Relaxed structures from a DFT study of Cl on O's site in amorphous In-Ga-Zn oxide (In:Ga:Zn = 1:1:4)

They can include metastable forms and reference structures, such as a clean host or a free molecule. Learned potentials proposed many of the starting structures, and made any amorphous part.

A periodic cell (ClGa12In12O83Zn48, charge +1), relaxed in r2SCAN:
156
Lattice="12.4919 0 0 0 12.4919 0 0 0 12.4919" pbc="T T T"
Ga 2.454 2.094 0.077
Zn 0.583 7.018 0.107
O 2.915 4.6 0.189
Zn 5.402 10.765 0.222
O 5.631 0.204 0.326
O 2.001 0.305 0.273
O 6.533 4.632 0.337
O 9.639 6.01 0.309
Zn 3.851 6.384 0.411
In 7.468 6.47 0.356
O 5.382 7.517 0.38
O 8.74 2.175 0.664
O 11.306 0.71 0.77
O 9.632 9.084 0.954
O 8.391 11.838 1.083
Ga 7.697 3.527 1.189
Zn 11.58 9.687 1.389
Zn 2.688 11.179 1.354
Zn 0.456 0.256 1.571
Zn 4.574 0.944 1.679
O 3.182 2.372 1.817
O 0.81 10.796 1.84
In 9.686 0.764 2.022
Ga 3.049 4.214 1.975
Zn 10.271 5.342 2.029
O 0.244 6.677 2.025
Zn 5.542 8.347 2.137
O 5.66 10.287 2.112
O 7.335 7.419 2.183
O 3.814 5.911 2.382
O 8.42 4.506 2.55
Ga 8.917 8.347 2.495
Cl 6.102 2.467 2.557
Zn 7.427 11.113 2.566
O 3.472 12.306 2.797
O 9.796 6.899 3.123
O 10.699 11.812 3.141
O 0.678 1.444 3.151
In 1.925 6.634 3.204
O 1.75 4.393 3.259
O 11.594 9.154 3.303
O 2.189 8.714 3.431
Zn 0.135 3.28 3.519
O 11.038 4.299 3.517
Ga 0.805 9.886 3.483
Zn 11.598 7.215 3.612
O 8.401 9.738 3.589
Zn 2.575 1.356 3.713
Zn 7.797 5.992 3.674
Zn 4.907 11.322 3.658
O 8.998 1.685 3.783
O 6.62 12.248 3.933
Zn 12.092 0.139 4.136
Zn 9.286 3.54 4.087
O 5.087 8.242 4.06
Zn 4.774 6.328 4.174
Zn 10.186 10.332 4.204
O 6.148 5.109 4.521
Ga 5.741 3.388 4.705
Zn 6.839 8.927 4.726
O 3.978 2.916 4.819
Ga 7.719 0.86 4.867
Zn 3.44 8.888 4.936
O 0.672 11.05 4.855
O 2.961 6.266 5.01
O 7.778 7.342 5.009
Zn 2.421 4.237 5.183
O 3.943 10.796 5.285
O 0.432 3.642 5.548
O 11.746 6.905 5.531
O 6.952 2.398 5.626
O 2.264 1.03 5.683
O 9.125 4.728 5.72
O 11.707 0.633 5.926
Zn 2.227 11.58 5.902
In 11.229 4.861 5.95
O 10.42 9.931 6.116
O 8.734 0.022 6.178
O 6.796 10.118 6.191
Zn 3.872 1.749 6.433
Zn 0.625 1.897 6.386
Ga 10.965 8.187 6.642
O 2.51 8.438 6.561
Ga 5.275 10.982 6.587
In 7.923 6.386 6.727
Zn 11.892 11.182 6.685
O 5.216 0.319 6.85
Zn 8.546 10.661 6.799
Ga 10.165 0.908 6.931
Ga 2.779 6.616 6.911
Zn 8.175 3.347 7.004
O 2.767 4.672 7.059
O 10.108 2.706 7.209
O 9.6 7.382 7.545
O 1.187 11.217 7.56
O 6.889 4.788 7.662
O 4.393 6.568 7.849
Zn 4.849 4.583 7.923
O 4.534 2.587 8.14
O 11.928 4.939 8.055
O 12.038 8.572 8.125
O 4.533 10.15 8.074
Ga 5.988 1.342 8.206
Zn 1.28 4.165 8.154
In 1.57 9.211 8.225
O 10.915 12.287 8.235
Zn 5.223 8.313 8.35
O 7.654 1.969 8.356
O 0.619 2.188 8.352
O 7.054 7.55 8.406
Zn 11.314 3.112 8.673
O 1.727 6.972 8.688
O 8.374 10.396 8.717
Zn 0.634 0.208 8.804
Zn 3.901 11.666 8.96
In 12.126 6.713 9.236
In 8.876 8.428 9.324
O 5.638 0.013 9.53
Zn 3.023 2.421 9.546
O 2.643 0.407 9.568
In 7.066 5.737 9.623
Zn 9.863 11.582 9.636
O 2.336 4.294 9.799
In 3.351 6.259 9.906
Zn 7.176 11.372 9.933
O 5.138 5.061 10.095
In 8.484 2.396 10.237
O 8.624 4.521 10.222
O 10.305 7.161 10.23
O 4.373 8.173 10.159
O 1.532 9.89 10.224
O 10.596 2.694 10.396
O 12.484 12.122 10.621
O 8.558 0.207 10.675
O 10.093 10.01 10.791
Zn 12.099 10.105 10.873
O 7.578 7.369 10.979
Zn 5.189 0.987 11.114
Zn 10.217 5.227 11.052
Zn 1.99 11.737 11.091
O 12.278 5.699 11.188
Zn 5.945 8.478 11.22
O 6.661 2.304 11.271
Zn 2.904 8.935 11.294
O 3.854 2.336 11.38
Zn 1.283 4.505 11.445
In 11.787 1.427 11.451
Zn 5.32 3.753 11.516
O 6.86 10.198 11.502
O 2.396 7.123 11.788
O 0.844 2.712 11.994
Zn 10.361 7.834 12.064
O 3.506 10.501 12.243
Zn 8.787 10.452 12.24
O 12.147 8.721 12.296
Zn 7.555 0.719 12.398

A periodic cell (ClGa12In12O83Zn48, charge +1), relaxed in HSE06:
156
Lattice="12.4919 0 0 0 12.4919 0 0 0 12.4919" pbc="T T T"
Ga 2.454 2.114 0.077
Zn 0.591 7.029 0.106
O 2.878 4.604 0.204
Zn 5.395 10.777 0.227
O 5.632 0.213 0.328
O 2.004 0.325 0.281
O 6.546 4.626 0.341
O 9.619 6.026 0.303
Zn 3.838 6.388 0.418
In 7.456 6.465 0.353
O 5.382 7.507 0.387
O 8.73 2.168 0.683
O 11.305 0.741 0.776
O 9.629 9.088 0.952
O 8.395 11.838 1.092
Ga 7.697 3.522 1.202
Zn 11.582 9.676 1.392
Zn 2.68 11.19 1.351
Zn 0.451 0.265 1.57
Zn 4.572 0.96 1.677
O 3.181 2.387 1.814
O 0.809 10.802 1.845
In 9.687 0.758 2.019
Ga 3.032 4.222 1.98
Zn 10.247 5.342 2.021
O 0.279 6.696 2.037
Zn 5.551 8.353 2.14
O 5.657 10.289 2.113
O 7.339 7.413 2.171
O 3.801 5.914 2.383
Ga 8.915 8.342 2.48
Cl 6.102 2.47 2.564
O 8.418 4.501 2.555
Zn 7.425 11.108 2.573
O 3.481 12.313 2.791
O 9.796 6.905 3.111
O 10.695 11.82 3.144
O 0.666 1.446 3.156
In 1.941 6.646 3.213
O 1.754 4.403 3.273
O 11.6 9.154 3.3
Zn 0.14 3.295 3.52
O 11.04 4.302 3.494
O 2.18 8.718 3.45
Ga 0.802 9.891 3.482
Zn 11.595 7.214 3.601
O 8.404 9.723 3.579
Zn 2.557 1.338 3.706
Zn 7.786 5.994 3.665
Zn 4.912 11.332 3.659
O 9.006 1.683 3.773
O 6.626 12.259 3.93
Zn 12.084 0.14 4.146
Zn 9.309 3.54 4.083
O 5.091 8.24 4.064
Zn 4.769 6.33 4.178
Zn 10.187 10.325 4.193
O 6.143 5.106 4.503
Ga 5.751 3.391 4.703
Zn 6.852 8.911 4.735
O 3.994 2.934 4.839
Ga 7.732 0.864 4.858
Zn 3.44 8.889 4.944
O 0.671 11.051 4.852
O 2.96 6.28 5.016
O 7.776 7.321 5.021
Zn 2.425 4.246 5.186
O 3.946 10.798 5.287
O 11.737 6.905 5.526
O 6.961 2.399 5.614
O 0.415 3.651 5.552
O 2.265 1.035 5.679
O 9.156 4.72 5.734
O 11.707 0.631 5.937
Zn 2.22 11.584 5.899
In 11.241 4.877 5.958
O 10.425 9.924 6.11
O 8.735 0.025 6.173
O 6.802 10.134 6.171
Zn 3.882 1.747 6.423
Zn 0.622 1.902 6.38
Ga 10.963 8.185 6.637
O 2.529 8.437 6.587
Ga 5.279 10.977 6.583
In 7.944 6.37 6.727
Zn 11.89 11.183 6.691
Zn 8.546 10.666 6.804
O 5.2 0.309 6.872
Ga 10.165 0.894 6.937
Ga 2.78 6.616 6.921
Zn 8.176 3.334 7.008
O 2.749 4.685 7.058
O 10.093 2.68 7.227
O 9.595 7.389 7.534
O 1.188 11.205 7.561
O 6.9 4.793 7.657
Zn 4.856 4.582 7.936
O 4.387 6.556 7.859
O 4.532 2.587 8.143
O 11.919 4.94 8.062
O 12.043 8.545 8.115
O 4.566 10.149 8.074
Ga 5.976 1.338 8.216
Zn 1.275 4.17 8.16
In 1.553 9.201 8.221
O 10.902 12.262 8.23
O 0.625 2.187 8.346
O 7.634 1.967 8.364
O 7.063 7.528 8.405
Zn 5.224 8.3 8.352
Zn 11.313 3.097 8.669
O 1.723 6.969 8.695
O 8.366 10.373 8.722
Zn 0.657 0.203 8.81
Zn 3.922 11.668 8.953
In 12.129 6.707 9.237
In 8.866 8.412 9.305
O 5.639 0.018 9.541
O 2.655 0.399 9.572
Zn 3.028 2.423 9.554
In 7.073 5.726 9.616
Zn 9.846 11.572 9.637
O 2.341 4.305 9.799
In 3.351 6.262 9.901
Zn 7.167 11.359 9.941
O 5.147 5.072 10.096
In 8.484 2.384 10.225
O 8.625 4.508 10.205
O 10.303 7.174 10.21
O 4.378 8.162 10.158
O 1.531 9.887 10.207
O 10.583 2.634 10.377
O 0.002 12.133 10.628
O 8.542 0.195 10.673
O 10.097 10.011 10.798
Zn 12.104 10.111 10.871
Zn 10.186 5.266 11.048
O 7.575 7.345 10.977
Zn 5.196 0.999 11.123
Zn 1.997 11.748 11.098
O 12.271 5.714 11.182
Zn 5.948 8.457 11.226
O 6.675 2.306 11.264
Zn 2.907 8.941 11.274
O 3.857 2.346 11.386
Zn 1.271 4.506 11.435
In 11.79 1.425 11.456
Zn 5.345 3.753 11.502
O 6.846 10.187 11.507
O 2.404 7.124 11.779
O 0.844 2.706 11.972
Zn 10.353 7.862 12.042
O 3.496 10.509 12.239
Zn 8.777 10.453 12.241
O 12.146 8.724 12.295
Zn 7.562 0.719 12.403

A periodic cell (ClGa12In12O83Zn48, charge -1), relaxed in r2SCAN:
156
Lattice="12.4919 0 0 0 12.4919 0 0 0 12.4919" pbc="T T T"
Zn 7.598 0.83 0.046
Ga 2.315 2.253 0.046
Zn 0.669 7.09 0.072
O 5.604 0.069 0.251
O 2.092 0.395 0.268
O 2.291 4.205 0.256
O 9.93 6.233 0.306
Zn 5.378 10.635 0.256
In 7.828 5.947 0.411
O 9.504 1.935 0.543
Zn 4.08 6.447 0.476
O 4.827 8.196 0.479
O 5.798 5.017 0.619
O 11.387 12.223 0.627
O 9.722 9.203 0.938
O 8.292 11.759 1.084
Zn 11.588 10.043 1.291
Zn 2.8 11.231 1.337
Zn 0.558 0.251 1.486
Zn 4.566 0.953 1.57
Zn 11.005 5.652 1.767
O 7.32 7.478 1.809
O 3.251 2.381 1.851
O 0.966 10.792 1.861
In 9.839 0.376 1.951
Ga 2.857 4.175 1.973
O 0.256 6.658 2.034
Cl 6.531 2.092 2.056
Zn 9.31 3.148 2.183
O 3.689 5.812 2.245
Zn 5.583 8.364 2.219
O 5.665 10.326 2.198
O 8.054 4.707 2.258
Ga 8.89 8.263 2.288
Ga 6.176 4.424 2.375
O 10.973 4.004 2.633
Zn 7.423 11.056 2.641
O 3.515 12.34 2.803
O 0.684 1.427 3.054
O 9.855 6.891 3.077
In 2.012 6.629 3.235
O 11.659 9.149 3.227
O 10.809 11.67 3.26
Zn 0.011 3.278 3.439
O 1.686 4.401 3.381
O 9.092 1.639 3.478
O 2.192 8.678 3.488
Ga 0.847 9.89 3.466
O 8.435 9.563 3.567
Zn 2.63 1.432 3.668
Zn 11.625 7.316 3.726
Zn 4.934 11.407 3.698
Zn 8.545 5.719 3.935
O 6.695 12.212 4.016
Zn 12.214 0.119 4.124
O 5.109 8.267 4.13
Zn 10.211 10.164 4.196
Ga 5.67 3.596 4.624
Ga 7.8 1.025 4.657
O 3.955 2.814 4.703
Zn 6.951 8.836 4.7
Zn 5.148 6.481 4.835
O 7.276 6.931 4.91
O 0.731 11.019 4.875
O 3.093 6.34 5.023
Zn 3.438 8.89 4.978
Zn 2.614 4.286 5.126
O 3.966 10.801 5.323
O 6.976 2.52 5.425
O 0.057 3.581 5.386
O 11.645 6.871 5.597
O 2.247 1.048 5.675
O 9.056 4.971 5.708
O 11.716 0.639 5.881
O 5.477 4.923 5.858
Zn 2.249 11.602 5.937
O 8.718 0.159 6.064
In 11.069 4.772 6.137
O 10.453 9.989 6.118
O 6.855 10.044 6.17
Zn 0.615 1.965 6.278
Zn 3.92 1.741 6.358
O 2.505 8.442 6.622
Ga 5.345 10.954 6.582
Ga 10.963 8.249 6.662
Zn 11.903 11.252 6.698
Ga 10.163 0.985 6.826
In 7.839 6.454 6.818
Zn 8.541 10.82 6.751
O 5.242 0.306 6.855
Zn 8.12 3.363 6.872
O 2.378 4.748 6.944
Ga 2.712 6.601 6.936
O 10.067 2.802 7.126
O 9.43 7.655 7.425
O 1.181 11.244 7.593
Zn 5.106 4.62 7.756
O 4.321 6.504 7.914
O 7.221 4.815 7.975
O 4.558 2.645 8.071
O 12.029 8.586 8.138
O 4.601 10.167 8.1
Ga 5.987 1.368 8.195
O 0.531 2.183 8.241
Zn 1.167 4.111 8.212
O 11.797 4.922 8.163
O 10.824 12.363 8.173
In 1.575 9.233 8.284
O 7.634 2.051 8.374
Zn 5.145 8.296 8.447
O 7.007 7.585 8.54
Zn 11.263 2.982 8.683
O 8.327 10.531 8.671
Zn 0.658 0.279 8.844
O 1.699 6.98 8.756
Zn 3.919 11.687 8.957
In 12.118 6.74 9.24
In 8.835 8.558 9.295
O 5.637 0.084 9.537
O 2.663 0.453 9.541
Zn 3.13 2.466 9.543
Zn 9.838 11.63 9.61
O 2.236 4.226 9.826
In 7.036 5.791 9.82
In 3.32 6.157 9.942
Zn 7.152 11.434 9.992
O 10.211 7.151 10.121
O 5.128 4.998 10.177
O 4.411 8.062 10.229
In 8.401 2.466 10.307
O 1.605 9.876 10.263
O 10.477 2.692 10.358
O 12.405 12.147 10.559
O 8.58 0.241 10.728
O 10.041 9.962 10.716
O 8.413 4.587 10.935
Zn 12.151 10.201 10.884
Zn 10.236 5.287 11.072
Zn 2.012 11.788 11.104
Zn 5.149 0.988 11.161
O 12.229 5.75 11.169
O 7.533 7.249 11.244
Zn 0.921 4.275 11.343
O 6.665 2.3 11.421
O 3.842 2.374 11.406
Zn 5.975 8.354 11.408
Zn 3.023 8.871 11.419
O 6.859 10.146 11.445
Zn 5.335 3.734 11.65
In 11.314 1.263 11.655
O 2.486 6.968 11.846
O 0.545 2.441 11.861
Zn 10.408 8.016 11.934
O 3.463 10.604 12.148
Zn 8.698 10.405 12.206
O 12.205 8.795 12.274

A periodic cell (ClGa12In12O83Zn48, charge -1), relaxed in HSE06:
156
Lattice="12.4919 0 0 0 12.4919 0 0 0 12.4919" pbc="T T T"
Zn 7.615 0.837 0.049
Ga 2.322 2.263 0.047
Zn 0.666 7.103 0.075
O 5.61 0.081 0.251
O 2.096 0.408 0.278
O 2.27 4.208 0.271
O 9.894 6.249 0.306
Zn 5.38 10.649 0.252
O 9.5 1.915 0.533
In 7.805 5.987 0.483
Zn 4.043 6.469 0.485
O 4.831 8.191 0.489
O 5.821 5.005 0.638
O 11.401 12.237 0.625
O 9.711 9.212 0.942
O 8.299 11.757 1.097
Zn 11.588 10.05 1.3
Zn 2.8 11.237 1.337
Zn 0.57 0.25 1.501
Zn 4.572 0.965 1.574
O 3.257 2.395 1.84
Zn 10.999 5.661 1.751
In 9.845 0.375 1.936
O 7.324 7.499 1.865
O 0.974 10.79 1.868
Ga 2.84 4.176 1.979
O 0.261 6.656 2.05
Cl 6.55 2.08 2.058
Zn 9.326 3.139 2.162
O 3.67 5.811 2.24
Zn 5.575 8.385 2.227
O 5.661 10.341 2.197
O 8.062 4.708 2.275
Ga 8.904 8.282 2.306
Ga 6.19 4.394 2.374
O 11.008 3.979 2.534
Zn 7.419 11.059 2.648
O 3.525 12.348 2.799
O 0.684 1.428 3.063
O 9.853 6.891 3.078
In 2.014 6.621 3.243
O 11.656 9.152 3.227
O 10.821 11.676 3.237
Zn 0.012 3.297 3.441
O 1.709 4.405 3.415
O 9.101 1.628 3.46
O 2.169 8.662 3.5
Ga 0.843 9.888 3.466
O 8.442 9.569 3.584
Zn 2.626 1.428 3.666
Zn 11.622 7.32 3.723
Zn 4.935 11.415 3.705
Zn 8.54 5.733 3.954
O 6.696 12.225 4.017
Zn 12.21 0.12 4.134
O 5.119 8.273 4.139
Zn 10.223 10.186 4.197
Ga 7.815 1.027 4.644
Ga 5.674 3.562 4.617
O 3.967 2.77 4.689
Zn 6.957 8.828 4.711
Zn 5.164 6.479 4.832
O 0.725 11.015 4.87
O 3.104 6.382 5.02
O 7.257 6.915 4.958
Zn 3.431 8.876 4.976
Zn 2.75 4.324 5.122
O 3.963 10.794 5.325
O 6.998 2.522 5.413
O 12.461 3.563 5.375
O 11.64 6.877 5.597
O 2.233 1.046 5.681
O 9.074 4.996 5.73
O 5.361 4.877 5.829
O 11.709 0.633 5.889
Zn 2.236 11.6 5.931
O 8.726 0.164 6.052
O 10.463 9.986 6.115
In 11.071 4.792 6.163
O 6.851 10.053 6.167
Zn 0.6 1.977 6.263
Zn 3.911 1.719 6.358
O 2.499 8.448 6.638
Ga 5.335 10.94 6.584
Ga 10.976 8.255 6.656
Zn 8.532 10.834 6.748
Zn 11.896 11.261 6.715
Ga 10.161 0.985 6.829
In 7.873 6.464 6.844
O 5.226 0.289 6.873
Zn 8.117 3.36 6.882
O 2.301 4.791 6.898
Ga 2.702 6.614 6.938
O 10.051 2.794 7.138
O 9.44 7.675 7.419
O 1.179 11.233 7.595
Zn 5.113 4.622 7.749
O 7.187 4.833 7.94
O 4.309 6.5 7.915
O 4.545 2.639 8.067
O 12.034 8.568 8.138
O 4.616 10.156 8.106
Ga 5.968 1.364 8.199
O 0.545 2.189 8.229
Zn 1.167 4.119 8.209
O 11.783 4.926 8.182
O 10.801 12.348 8.165
In 1.562 9.229 8.282
O 7.604 2.054 8.375
Zn 5.163 8.28 8.462
O 7.042 7.575 8.576
Zn 11.267 2.968 8.675
O 8.314 10.525 8.665
Zn 0.689 0.283 8.845
O 1.695 6.982 8.768
Zn 3.935 11.684 8.96
In 12.126 6.739 9.248
In 8.863 8.58 9.267
O 5.629 0.09 9.546
O 2.673 0.446 9.546
Zn 3.134 2.47 9.552
Zn 9.805 11.643 9.606
O 2.238 4.241 9.818
In 7.051 5.759 9.822
In 3.323 6.162 9.935
Zn 7.124 11.408 9.993
O 10.218 7.19 10.114
O 5.132 5.01 10.18
O 4.416 8.046 10.233
O 1.608 9.862 10.249
In 8.411 2.43 10.287
O 10.477 2.526 10.307
O 12.435 12.137 10.558
O 8.531 0.205 10.728
O 10.035 9.967 10.708
O 8.478 4.542 10.793
Zn 12.156 10.197 10.872
Zn 10.205 5.352 11.059
Zn 2.015 11.798 11.112
Zn 5.173 1.012 11.17
O 12.215 5.759 11.17
Zn 0.924 4.286 11.34
O 7.495 7.169 11.286
O 6.686 2.317 11.417
O 3.847 2.387 11.409
Zn 5.977 8.329 11.418
Zn 3.026 8.879 11.396
O 6.851 10.121 11.448
Zn 5.353 3.745 11.649
In 11.362 1.245 11.653
O 0.563 2.442 11.841
O 2.477 6.973 11.834
Zn 10.397 8.041 11.936
O 3.462 10.607 12.147
Zn 8.691 10.42 12.203
O 12.198 8.805 12.28
